Relaxed structures from a DFT study of an O vacancy near the interface of SiO2 on the polar faces of GaN

They can include metastable forms and reference structures, such as a clean host or a free molecule. Learned potentials proposed many of the starting structures, and made any amorphous part.

A periodic cell (Ga79H6N75O72Si33, charge +2), relaxed in HSE06:
265
Lattice="11.4786 0 0 -0.4415 11.4701 0 0.483 -0.349 25.1699" pbc="T T T"
N 2.308 8.851 0.446
N 8.463 7.206 0.515
N 4.6 11.119 0.615
N 9.388 4.184 0.712
N 3.23 5.734 0.72
N 0.125 6.48 0.729
N 5.416 8.015 0.694
N 6.253 4.881 0.751
N 10.714 9.567 0.839
N 1.894 0.461 0.861
N 10.319 1.19 0.922
N 7.205 1.927 0.912
N 1.015 3.468 0.863
N 7.726 10.355 0.864
N 4.117 2.722 0.976
Ga 10.259 7.737 1.247
Ga 4.078 9.352 1.21
Ga 3.724 0.884 1.349
Ga 8.019 5.433 1.258
Ga 1.888 7.064 1.256
Ga 7.203 8.549 1.321
Ga 1.034 10.09 1.317
Ga 6.763 0.115 1.388
Ga 8.984 2.434 1.44
Ga 2.769 3.997 1.432
Ga 11.129 4.74 1.364
Ga 5.004 6.204 1.362
Ga 0.569 1.703 1.503
Ga 5.887 3.187 1.524
Ga 9.46 10.892 1.499
N 1.905 7.047 3.247
N 10.257 7.777 3.248
N 4.097 9.317 3.219
N 3.683 0.889 3.34
N 11.153 4.721 3.332
N 8.068 5.491 3.258
N 4.995 6.254 3.31
N 7.197 8.535 3.284
N 1.026 10.07 3.291
N 6.761 0.12 3.36
N 0.587 1.676 3.434
N 8.962 2.434 3.402
N 5.879 3.189 3.444
N 2.772 3.976 3.374
N 9.424 10.846 3.433
Ga 3.224 5.773 3.927
Ga 0.129 6.524 3.883
Ga 8.514 7.255 3.919
Ga 5.418 8.047 3.902
Ga 2.357 8.813 3.913
Ga 10.746 9.539 3.939
Ga 4.549 11.075 3.942
Ga 1.917 0.377 3.957
Ga 10.295 1.169 4.024
Ga 7.202 1.901 4.005
Ga 4.094 2.678 3.984
Ga 1.007 3.472 3.992
Ga 9.379 4.236 3.958
Ga 6.323 4.997 3.965
Ga 7.644 10.312 3.964
N 1.901 0.381 5.933
N 4.097 2.688 5.944
N 1.007 3.453 5.943
N 9.377 4.229 5.925
N 6.316 4.997 5.924
N 3.239 5.763 5.881
N 0.137 6.521 5.868
N 8.515 7.262 5.893
N 5.431 8.043 5.885
N 2.361 8.821 5.887
N 10.75 9.555 5.914
N 7.649 10.316 5.943
N 4.553 11.081 5.918
N 10.298 1.155 5.997
N 7.196 1.914 5.957
Ga 6.757 0.127 6.536
Ga 3.668 0.891 6.523
Ga 8.956 2.441 6.547
Ga 5.874 3.214 6.536
Ga 2.776 3.994 6.514
Ga 11.152 4.736 6.497
Ga 4.994 6.264 6.543
Ga 1.916 7.031 6.479
Ga 10.276 7.778 6.507
Ga 7.193 8.525 6.531
Ga 4.122 9.302 6.548
Ga 1.03 10.069 6.539
Ga 9.424 10.816 6.542
Ga 0.601 1.666 6.562
Ga 8.062 5.499 6.575
N 1.938 7.034 8.419
N 6.761 0.138 8.506
N 3.663 0.897 8.488
N 8.955 2.425 8.515
N 5.869 3.217 8.499
N 2.758 4.011 8.46
N 11.142 4.725 8.45
N 5.004 6.257 8.518
N 10.266 7.785 8.478
N 7.201 8.521 8.506
N 4.139 9.303 8.545
N 1.032 10.075 8.536
N 0.611 1.663 8.585
N 8.048 5.49 8.558
N 9.439 10.807 8.556
Ga 4.072 2.723 9.034
Ga 0.169 6.52 8.977
Ga 10.283 1.159 9.055
Ga 7.172 1.937 9.117
Ga 1.014 3.515 9.087
Ga 9.391 4.217 9.117
Ga 3.235 5.77 9.146
Ga 2.349 8.776 9.114
Ga 10.778 9.508 9.144
Ga 7.624 10.305 9.076
Ga 4.551 11.121 9.096
Ga 1.952 0.365 9.164
Ga 6.276 4.976 9.221
Ga 8.52 7.265 9.177
Ga 5.466 8.003 9.174
N 0.223 6.535 10.849
N 4.01 2.754 10.923
N 7.659 10.32 11.035
N 10.307 1.123 11.103
N 7.157 1.939 11.086
N 0.949 3.518 11.102
N 9.386 4.179 11.074
N 3.244 5.776 11.076
N 2.374 8.799 11.075
N 4.535 11.139 11.097
N 6.23 4.948 11.249
N 8.517 7.257 11.172
N 5.483 8.033 11.209
N 1.967 0.4 11.273
N 10.796 9.476 11.258
Ga 0.607 1.703 11.382
Ga 4.132 9.324 11.432
Ga 9.437 10.768 11.378
Ga 11.119 4.865 11.579
Ga 6.778 0.143 11.66
Ga 3.782 1.054 11.732
Ga 8.927 2.417 11.666
Ga 5.735 3.12 11.706
Ga 10.35 7.577 11.673
Ga 2.762 4.021 11.753
Ga 8.029 5.434 11.762
Ga 1.902 6.995 11.762
Ga 7.249 8.576 11.854
Ga 1.117 10.022 11.898
Ga 4.917 6.26 11.952
O 10.637 6.04 13.054
O 4.88 2.05 13.191
H 2.694 3.893 13.278
H 1.663 6.934 13.271
O 6.717 -0.097 13.424
O 8.939 2.012 13.476
O 8.215 5.251 13.547
O 7.43 8.98 13.64
O 1.374 9.8 13.67
O 4.754 6.389 13.771
Si 9.611 5.59 14.248
Si 6.984 10.326 14.394
Si 9.305 1.177 14.719
Si 4.939 2.415 14.802
O 6.064 3.601 14.884
O 3.094 8.072 14.887
Si 2.31 9.486 14.944
O 8.393 11.159 14.884
O 10.162 4.275 15.002
O 3.468 10.639 14.956
Si 3.875 6.666 15.102
O 3.494 2.91 15.315
O 2.766 5.465 15.279
O 9.595 6.843 15.264
O 10.448 1.733 15.637
O 5.408 1.167 15.705
O 0.972 3.442 15.737
O 5.995 10.189 15.66
Si 2.487 4.016 15.939
Si 10.89 3.3 16.048
O 7.37 5.821 16.007
Si 4.654 11.064 15.98
Si 6.77 4.305 16.17
O 1.466 9.556 16.296
Si 8.496 6.94 16.441
O 4.733 6.753 16.511
O 7.916 3.266 16.682
O 8.157 8.517 16.656
O 10.452 9.872 16.867
O 5.629 4.443 17.304
O 2.635 4.13 17.51
Si 0.446 9.583 17.525
Si 8.982 9.639 17.512
O 4.193 10.808 17.493
O 10.32 3.441 17.557
O 8.073 10.973 17.681
Si 5.24 5.937 17.845
O 9.086 6.452 17.86
Si 8.773 3.223 18.09
O 0.484 8.156 18.301
O 0.87 10.79 18.53
O 6.571 6.471 18.645
O 8.547 1.816 18.815
Si 2.733 4.864 18.934
O 4.052 5.812 18.919
Si 4.846 -0.184 19.035
Si 7.979 0.311 19.006
O 9.329 9.193 19.025
O 6.392 0.266 19.134
O 8.25 4.376 19.089
Si 8.087 5.995 19.061
O 1.439 5.795 19.191
O 3.97 1.155 19.283
Si 0.963 7.29 19.593
O 2.881 3.644 19.953
O 4.002 10.037 20.001
Si 1.171 -0.148 20.066
O 2.242 8.036 20.227
O 1.627 1.388 20.284
Si 3.105 2.089 20.3
O 8.127 11.085 20.343
O 8.568 6.635 20.446
Si 9.406 10.103 20.375
O 10.67 11.096 20.481
O 11.201 7.125 20.639
Si 2.847 9.359 20.936
O 1.657 10.446 21.044
Si 9.746 7.361 21.296
O 9.458 8.947 21.481
O 3.94 2.181 21.673
O 5.358 0.049 22.339
O 3.233 8.914 22.453
Si 4.826 1.478 22.81
O 9.638 6.747 22.811
O 5.722 8.96 23.419
O 4.942 4.5 23.494
O 1.133 7.637 23.528
O 6.03 2.249 23.58
O 9.791 2.228 23.632
O 11.062 4.598 23.553
O 2.341 5.032 23.569
O 8.373 4.416 23.654
O 6.97 6.562 23.661
O 7.796 -0.252 23.831
O 1.126 1.175 23.754
O 4.269 6.922 23.819
Si 2.302 8.689 23.782
Ga 5.611 10.702 23.776
Ga 0.779 5.887 23.931
Si 8.523 7.043 23.944
O 8.315 8.63 23.85
O 1.666 10.191 23.886
O 9.915 10.644 23.853
O 3.705 1.027 23.961
Ga 6.611 4.006 23.961
Ga 10.86 0.886 24.11
Si 9.801 3.767 24.054
Si 3.788 5.385 24.089
Si 5.736 7.559 24.091
Si 2.321 0.269 24.27
Si 8.45 10.161 24.264
H 1.506 3.061 25.011
H 11.14 9.345 24.994
H 7.663 1.542 25.058
H 4.685 2.39 25.132

A periodic cell (Ga79H6N75O72Si33, charge +2), relaxed in HSE06:
265
Lattice="11.4786 0 0 -0.4415 11.4701 0 0.483 -0.349 25.1699" pbc="T T T"
N 8.449 7.242 0.534
N 2.289 8.89 0.462
N 4.587 11.157 0.626
N 9.372 4.221 0.728
N 3.214 5.773 0.737
N 0.108 6.518 0.748
N 5.404 8.056 0.71
N 6.237 4.92 0.765
N 1.876 0.496 0.877
N 10.303 1.226 0.933
N 7.189 1.966 0.923
N 0.998 3.508 0.878
N 10.699 9.606 0.853
N 7.713 10.393 0.869
N 4.101 2.764 0.991
Ga 4.063 9.392 1.225
Ga 8.003 5.47 1.277
Ga 1.872 7.103 1.276
Ga 10.245 7.778 1.268
Ga 7.19 8.588 1.339
Ga 1.017 10.129 1.339
Ga 6.75 0.154 1.4
Ga 3.708 0.924 1.361
Ga 11.111 4.778 1.385
Ga 4.989 6.244 1.378
Ga 0.552 1.743 1.519
Ga 8.969 2.471 1.456
Ga 5.872 3.227 1.54
Ga 2.752 4.037 1.451
Ga 9.445 10.931 1.515
N 4.082 9.366 3.231
N 8.053 5.54 3.275
N 4.981 6.303 3.323
N 1.89 7.096 3.263
N 10.243 7.827 3.267
N 7.184 8.585 3.299
N 1.009 10.12 3.309
N 6.747 0.169 3.371
N 3.665 0.937 3.352
N 0.57 1.726 3.447
N 8.948 2.483 3.415
N 2.755 4.025 3.391
N 11.137 4.769 3.351
N 9.409 10.896 3.446
N 5.865 3.238 3.458
Ga 3.21 5.823 3.943
Ga 0.113 6.573 3.904
Ga 8.499 7.305 3.938
Ga 5.404 8.098 3.915
Ga 2.341 8.864 3.929
Ga 1.899 0.428 3.975
Ga 10.28 1.218 4.043
Ga 7.189 1.951 4.021
Ga 4.079 2.728 3.998
Ga 0.989 3.519 4.013
Ga 9.364 4.285 3.978
Ga 6.309 5.047 3.983
Ga 10.73 9.591 3.961
Ga 7.63 10.363 3.982
Ga 4.534 11.126 3.956
N 1.878 0.441 5.949
N 9.362 4.286 5.944
N 6.303 5.057 5.94
N 3.226 5.822 5.895
N 0.12 6.579 5.888
N 8.502 7.322 5.911
N 5.419 8.102 5.895
N 2.345 8.882 5.9
N 10.733 9.617 5.934
N 4.536 11.14 5.93
N 10.281 1.215 6.012
N 7.184 1.973 5.97
N 4.081 2.747 5.955
N 0.989 3.509 5.963
N 7.638 10.376 5.958
Ga 6.744 0.187 6.547
Ga 3.646 0.951 6.532
Ga 5.86 3.272 6.546
Ga 2.758 4.053 6.527
Ga 11.136 4.795 6.521
Ga 1.902 7.091 6.492
Ga 10.261 7.842 6.529
Ga 7.18 8.588 6.549
Ga 0.578 1.724 6.592
Ga 8.943 2.499 6.571
Ga 8.05 5.56 6.596
Ga 4.982 6.327 6.559
Ga 4.108 9.358 6.558
Ga 1.014 10.13 6.561
Ga 9.41 10.882 6.571
N 1.928 7.102 8.428
N 6.746 0.205 8.509
N 3.633 0.967 8.491
N 8.94 2.494 8.538
N 5.855 3.284 8.506
N 2.739 4.079 8.471
N 11.127 4.791 8.475
N 4.998 6.332 8.534
N 10.253 7.861 8.498
N 7.19 8.596 8.521
N 4.127 9.362 8.547
N 0.581 1.728 8.621
N 8.04 5.563 8.578
N 1.017 10.142 8.557
N 9.427 10.889 8.584
Ga 4.056 2.79 9.033
Ga 0.159 6.593 8.985
Ga 10.253 1.235 9.122
Ga 7.158 2.001 9.128
Ga 0.999 3.579 9.113
Ga 9.375 4.283 9.148
Ga 2.34 8.843 9.129
Ga 7.613 10.381 9.1
Ga 4.527 11.187 9.08
Ga 1.927 0.433 9.192
Ga 6.267 5.043 9.226
Ga 3.225 5.839 9.15
Ga 8.506 7.346 9.199
Ga 5.463 8.079 9.2
Ga 10.76 9.588 9.177
N 3.991 2.825 10.921
N 0.225 6.621 10.854
N 7.645 10.416 11.049
N 4.496 11.214 11.046
N 7.134 2.003 11.088
N 0.938 3.59 11.129
N 9.372 4.26 11.105
N 3.245 5.848 11.076
N 2.373 8.868 11.086
N 10.261 1.221 11.213
N 8.506 7.359 11.192
N 1.934 0.468 11.308
N 6.227 5.015 11.25
N 5.495 8.123 11.256
N 10.78 9.565 11.283
Ga 0.577 1.778 11.45
Ga 4.131 9.409 11.449
Ga 9.414 10.853 11.466
Ga 6.73 0.212 11.647
Ga 11.114 4.949 11.578
Ga 3.757 1.115 11.718
Ga 5.72 3.182 11.683
Ga 10.347 7.666 11.678
Ga 8.865 2.522 11.781
Ga 2.758 4.096 11.756
Ga 8.02 5.531 11.759
Ga 1.907 7.066 11.77
Ga 4.922 6.332 11.942
Ga 7.265 8.698 11.924
Ga 1.109 10.079 11.924
O 10.66 6.157 13.046
O 4.837 2.032 13.157
H 2.723 3.968 13.281
H 1.719 6.957 13.285
O 5.999 11.273 13.358
O 8.215 5.436 13.549
O 8.512 2.397 13.584
O 7.63 9.257 13.668
O 1.39 9.71 13.674
O 4.795 6.407 13.768
Si 9.635 5.709 14.225
Si 6.909 10.504 14.419
Si 4.927 2.359 14.757
O 6.086 3.532 14.798
O 8.421 0.168 15.022
Si 8.825 1.71 14.963
O 10.205 4.401 14.974
O 3.174 8.071 14.998
Si 2.292 9.438 14.978
O 3.368 10.662 15.028
Si 3.937 6.643 15.112
O 3.522 2.904 15.297
O 2.804 5.468 15.279
O 9.641 6.924 15.283
O 10.366 1.858 15.399
O 1.015 3.436 15.586
O 5.907 10.139 15.639
O 5.397 1.14 15.697
Si 10.941 3.311 15.893
Si 2.506 4.007 15.888
O 7.586 5.584 16.041
Si 4.603 11.039 16.001
Si 6.869 4.135 16.065
O 1.395 9.46 16.3
O 8.064 2.884 16.356
O 4.87 6.571 16.482
Si 8.572 6.85 16.476
O 8.069 8.367 16.726
O 10.376 9.753 16.867
O 5.809 4.239 17.274
O 10.402 3.372 17.44
O 2.591 4.065 17.468
Si 0.382 9.519 17.528
Si 8.915 9.508 17.527
O 4.188 10.799 17.529
O 7.961 10.8 17.693
Si 5.349 5.74 17.811
Si 8.901 3.02 17.942
O 9.208 6.378 17.879
O 0.467 8.123 18.357
O 0.782 10.761 18.503
O 6.662 6.302 18.619
O 8.636 1.653 18.694
O 8.259 4.199 18.812
Si 2.744 4.784 18.894
O 4.144 5.611 18.862
Si 7.956 0.194 18.998
Si 8.18 5.827 19.009
O 9.298 9.084 19.034
Si 4.837 -0.207 19.071
O 6.377 0.287 19.169
O 1.5 5.776 19.157
O 3.931 1.106 19.323
Si 0.991 7.242 19.616
O 2.808 3.573 19.926
O 4.021 10 20.029
Si 1.125 -0.217 20.057
O 2.282 7.975 20.247
O 1.57 1.321 20.299
Si 3.044 2.034 20.321
O 8.106 10.991 20.342
O 8.667 6.359 20.439
Si 9.376 9.991 20.381
O 10.639 10.979 20.509
O 11.241 7.038 20.676
Si 2.854 9.319 20.948
O 1.641 10.379 21.002
Si 9.759 7.227 21.298
O 9.398 8.802 21.452
O 3.878 2.175 21.691
O 5.332 0.07 22.352
O 3.22 8.919 22.478
Si 4.798 1.5 22.823
O 9.622 6.707 22.841
O 5.727 8.992 23.429
O 4.923 4.529 23.51
O 6.007 2.279 23.572
O 9.777 2.255 23.645
O 11.06 4.61 23.574
O 2.328 5.077 23.581
O 1.105 7.673 23.552
O 8.353 4.426 23.666
O 6.964 6.596 23.68
O 7.785 -0.225 23.832
O 1.115 1.21 23.765
O 4.265 6.954 23.837
Si 2.278 8.72 23.804
Ga 5.598 10.733 23.79
O 9.904 10.677 23.847
O 8.336 8.659 23.852
O 1.656 10.228 23.886
O 3.693 1.055 23.989
Ga 6.591 4.032 23.978
Ga 0.761 5.917 23.954
Si 8.517 7.072 23.964
Ga 10.849 0.917 24.123
Si 9.786 3.792 24.073
Si 3.775 5.422 24.107
Si 5.729 7.594 24.109
Si 2.305 0.302 24.288
Si 8.442 10.193 24.269
H 1.487 3.103 25.026
H 11.125 9.382 25.008
H 7.651 1.583 25.069
H 4.665 2.433 25.146

A periodic cell (Ga79H6N75O72Si33, charge +1, net moment 1 μB), relaxed in HSE06:
265
Lattice="11.4786 0 0 -0.4415 11.4701 0 0.483 -0.349 25.1699" pbc="T T T"
N 8.464 7.227 0.524
N 2.309 8.872 0.454
N 4.602 11.14 0.622
N 9.39 4.205 0.72
N 3.23 5.755 0.731
N 0.125 6.501 0.739
N 5.418 8.037 0.704
N 6.255 4.903 0.758
N 10.717 9.589 0.844
N 1.897 0.482 0.867
N 10.321 1.21 0.925
N 7.207 1.948 0.915
N 1.017 3.49 0.87
N 7.728 10.376 0.866
N 4.12 2.744 0.982
Ga 4.08 9.374 1.224
Ga 8.02 5.455 1.271
Ga 1.888 7.086 1.271
Ga 10.261 7.76 1.262
Ga 7.206 8.571 1.334
Ga 1.037 10.112 1.329
Ga 6.766 0.137 1.397
Ga 3.727 0.905 1.362
Ga 8.987 2.454 1.449
Ga 2.772 4.018 1.445
Ga 11.13 4.761 1.378
Ga 5.006 6.226 1.375
Ga 0.571 1.725 1.512
Ga 5.89 3.209 1.534
Ga 9.463 10.913 1.507
N 4.101 9.342 3.229
N 3.687 0.913 3.347
N 11.156 4.747 3.341
N 8.072 5.518 3.267
N 4.999 6.281 3.319
N 1.908 7.074 3.257
N 10.26 7.803 3.256
N 7.202 8.56 3.291
N 1.03 10.096 3.297
N 6.765 0.145 3.362
N 0.593 1.701 3.437
N 8.966 2.46 3.405
N 5.884 3.213 3.449
N 2.777 4.002 3.382
N 9.429 10.872 3.434
Ga 3.228 5.799 3.94
Ga 0.131 6.551 3.901
Ga 8.518 7.283 3.938
Ga 5.425 8.075 3.919
Ga 2.359 8.841 3.93
Ga 1.92 0.402 3.973
Ga 10.3 1.194 4.035
Ga 7.207 1.924 4.018
Ga 4.099 2.703 3.997
Ga 1.01 3.496 4.005
Ga 9.383 4.261 3.971
Ga 6.328 5.022 3.978
Ga 10.751 9.566 3.954
Ga 7.649 10.338 3.977
Ga 4.556 11.102 3.959
N 1.906 0.407 5.94
N 4.102 2.716 5.949
N 1.013 3.484 5.948
N 9.383 4.258 5.931
N 6.322 5.025 5.93
N 3.245 5.795 5.888
N 0.14 6.554 5.88
N 8.522 7.296 5.908
N 5.441 8.075 5.896
N 2.364 8.854 5.898
N 10.758 9.585 5.915
N 7.657 10.345 5.941
N 4.563 11.11 5.927
N 10.306 1.185 5.993
N 7.202 1.938 5.962
Ga 3.674 0.918 6.537
Ga 5.882 3.24 6.547
Ga 2.782 4.023 6.525
Ga 11.158 4.767 6.512
Ga 1.921 7.063 6.495
Ga 10.283 7.818 6.535
Ga 6.772 0.149 6.56
Ga 0.605 1.694 6.579
Ga 8.965 2.466 6.561
Ga 8.069 5.53 6.589
Ga 5.002 6.296 6.557
Ga 7.204 8.565 6.562
Ga 4.127 9.332 6.564
Ga 1.028 10.099 6.569
Ga 9.431 10.847 6.561
N 1.945 7.069 8.429
N 6.784 0.156 8.52
N 3.673 0.926 8.494
N 8.962 2.453 8.515
N 5.877 3.247 8.5
N 2.767 4.044 8.465
N 11.15 4.762 8.459
N 5.016 6.293 8.523
N 10.275 7.835 8.498
N 7.216 8.57 8.532
N 4.143 9.333 8.547
N 9.45 10.844 8.533
N 0.623 1.696 8.581
N 8.057 5.523 8.562
N 1.027 10.107 8.56
Ga 4.081 2.753 9.041
Ga 0.173 6.563 8.991
Ga 10.29 1.175 9.086
Ga 7.181 1.959 9.126
Ga 1.021 3.545 9.097
Ga 9.397 4.241 9.125
Ga 2.353 8.813 9.134
Ga 4.568 11.15 9.106
Ga 1.957 0.397 9.183
Ga 6.285 5.006 9.228
Ga 3.244 5.806 9.154
Ga 8.53 7.301 9.191
Ga 5.479 8.042 9.189
Ga 10.756 9.572 9.221
Ga 7.677 10.351 9.154
N 4.019 2.784 10.925
N 0.232 6.576 10.86
N 10.326 1.184 11.064
N 7.153 1.959 11.081
N 0.968 3.558 11.105
N 9.39 4.211 11.073
N 3.257 5.811 11.078
N 2.389 8.832 11.092
N 7.725 10.374 11.099
N 4.547 11.172 11.083
N 6.236 4.976 11.247
N 8.528 7.285 11.176
N 5.494 8.066 11.213
N 1.974 0.433 11.289
N 10.788 9.529 11.287
Ga 0.612 1.741 11.398
Ga 4.151 9.365 11.449
Ga 11.127 4.897 11.577
Ga 6.797 0.162 11.696
Ga 3.794 1.077 11.734
Ga 8.934 2.441 11.669
Ga 5.748 3.14 11.702
Ga 10.359 7.626 11.68
Ga 2.778 4.055 11.754
Ga 8.037 5.467 11.758
Ga 1.915 7.027 11.77
Ga 9.474 10.881 11.76
Ga 7.269 8.619 11.863
Ga 1.111 10.046 11.911
Ga 4.931 6.293 11.956
O 10.643 6.04 13.054
O 4.881 2.018 13.176
H 2.733 3.926 13.278
H 1.682 6.929 13.279
O 8.784 1.914 13.421
O 6.148 11.221 13.419
O 8.203 5.267 13.54
O 7.388 8.894 13.67
O 1.357 9.75 13.678
O 4.754 6.39 13.777
Si 9.623 5.526 14.226
Si 9.522 0.859 14.33
Si 6.934 10.249 14.417
Si 4.943 2.373 14.787
O 6.051 3.574 14.846
O 10.155 4.146 14.865
O 3.09 8.046 14.928
O 8.304 11.073 14.921
Si 2.291 9.454 14.952
O 3.427 10.624 14.963
Si 3.882 6.643 15.116
O 10.599 1.562 15.286
O 3.501 2.872 15.305
O 2.783 5.433 15.287
O 9.637 6.726 15.304
O 0.98 3.387 15.619
O 5.398 1.127 15.697
O 5.936 10.108 15.683
Si 10.895 3.1 15.842
Si 2.471 3.969 15.901
O 7.357 5.769 16.015
Si 4.627 11.028 15.977
Si 6.754 4.252 16.144
O 1.443 9.521 16.306
Si 8.504 6.864 16.438
O 4.747 6.717 16.526
O 8.156 8.44 16.633
O 7.879 3.218 16.66
O 10.428 9.832 16.864
O 5.593 4.372 17.266
O 10.323 3.182 17.364
O 2.56 4.07 17.484
Si 0.421 9.557 17.526
Si 8.954 9.575 17.491
O 4.15 10.789 17.493
O 8.007 10.872 17.678
Si 5.24 5.857 17.839
O 9.093 6.407 17.867
Si 8.802 3.104 17.997
O 0.472 8.141 18.323
O 0.837 10.774 18.526
O 6.582 6.322 18.673
O 8.539 1.729 18.775
Si 2.695 4.81 18.898
O 4.031 5.734 18.894
Si 4.813 -0.213 19.029
Si 7.944 0.242 18.984
O 8.379 4.274 19.039
O 9.313 9.132 19.007
O 6.357 0.233 19.14
Si 8.12 5.88 19.053
O 1.418 5.762 19.172
O 3.934 1.121 19.291
Si 0.955 7.253 19.595
O 2.823 3.599 19.934
O 3.971 10.01 20.003
Si 1.134 -0.193 20.069
O 2.245 7.978 20.239
O 1.6 1.336 20.321
Si 3.07 2.055 20.303
O 8.089 11.018 20.328
Si 9.372 10.044 20.354
O 8.584 6.521 20.451
O 10.632 11.043 20.478
O 11.201 7.085 20.652
Si 2.824 9.319 20.935
O 1.61 10.378 21.036
Si 9.733 7.304 21.289
O 9.417 8.885 21.458
O 3.925 2.18 21.666
O 5.346 0.056 22.349
O 3.224 8.902 22.456
Si 4.82 1.493 22.806
O 9.632 6.737 22.825
O 5.722 8.979 23.43
O 4.935 4.512 23.509
O 1.119 7.663 23.549
O 9.794 2.245 23.64
O 6.03 2.266 23.564
O 11.066 4.61 23.563
O 2.34 5.061 23.579
O 8.37 4.423 23.661
O 6.972 6.581 23.673
O 7.796 -0.236 23.831
O 1.128 1.192 23.759
O 4.275 6.937 23.831
Si 2.298 8.705 23.792
Ga 5.61 10.721 23.787
O 9.916 10.661 23.85
Ga 0.774 5.908 23.945
O 8.323 8.647 23.852
O 1.681 10.215 23.885
O 3.704 1.057 23.968
Ga 6.608 4.019 23.969
Si 8.525 7.061 23.954
Ga 10.862 0.903 24.116
Si 9.801 3.783 24.064
Si 3.787 5.405 24.103
Si 5.739 7.579 24.104
Si 2.325 0.291 24.277
Si 8.452 10.179 24.266
H 1.507 3.086 25.018
H 11.143 9.362 24.999
H 7.666 1.564 25.06
H 4.682 2.409 25.137
